Computed properties of CsTlRuH6 (F-43m)

CsTlRuH6 was derived from KTlRuF6 (F-43m; itself a constructed crystal) by replacing K by Cs, then replacing F by H.

VASP relaxed the cell in r2SCAN, with PBE PAW potentials (H, Ru_pv, Cs_sv, Tl_d), a 520 eV cutoff, Gaussian smearing of 0.1 eV. A copy was also relaxed with PBEsol (GPAW) and the machine-learned potential SevenNet-l3i5.

Computing times, on virtual CPUs of a shared Intel Xeon server
Method | k-points | One run
r2SCAN (VASP) | 7×7×7 | not given
r2SCAN (GPAW) | 7×7×7 | 2 min on 2 CPUs
PBEsol (GPAW) | 7×7×7 | 50 s on 2 CPUs
TM (VASP) | 7×7×7 | not given
SevenNet-l3i5 | n/a | under 1 s on 1 CPU
PBEsol+DMFT (w2dynamics) | 8×8×8 | not given
One run is the wall time to compute the 9-atom cell from scratch, at fixed geometry with those k-points, plus any analysis of its bands, orbitals and charges, which differs between methods. DMFT's k-points and times are for primitive cells, which can have fewer atoms, and one run covers its bands and all the iterations of its loop.

A machine-learned potential finds that this structure, once disturbed, distorts and gains at least 258 meV per atom. The density of states is a broadened average over interpolated bands, and can be 20% or more from the value at the Fermi level itself.

{"space_group": "F-43m (No. 216)", "abc_angstrom": [7.975, 7.975, 7.975], "angles": [90, 90, 90], "sites": [["H", "24g", 0.036, 0.25, 0.25], ["Cs", "4a", 0, 0, 0], ["Ru", "4c", 0.25, 0.25, 0.25], ["Tl", "4b", 0, 0, 0.5]]}

Property | r2SCAN | PBEsol | SevenNet-l3i5
Formation energy (eV/atom) | 0.274 | 0.234 | −0.024
Volume per atom (Å³) | 14.09 | 12.78 | 17.31
Density of states at E_F (states/eV per atom) | 0.92 | 0.65 | n/a

It has no band gap in r2SCAN, and the states at the Fermi level are mainly Ru d. The hybrid HSE06 in the program VASP has no result, as it failed a test of convergence. Dynamical mean-field theory (PBEsol+DMFT in w2dynamics; U = 4.8 eV and J = 0.62 eV on Ru d) describes the paramagnet at 600 K. Such results depend on U and J. The paramagnet is a Fermi liquid. It has a mass enhancement of 2.3 and unscreened d moments of up to 0.8 μB.

At 0 K, SevenNet-l3i5 finds a vibration that is very soft or unstable. In r2SCAN it is unstable against its elements.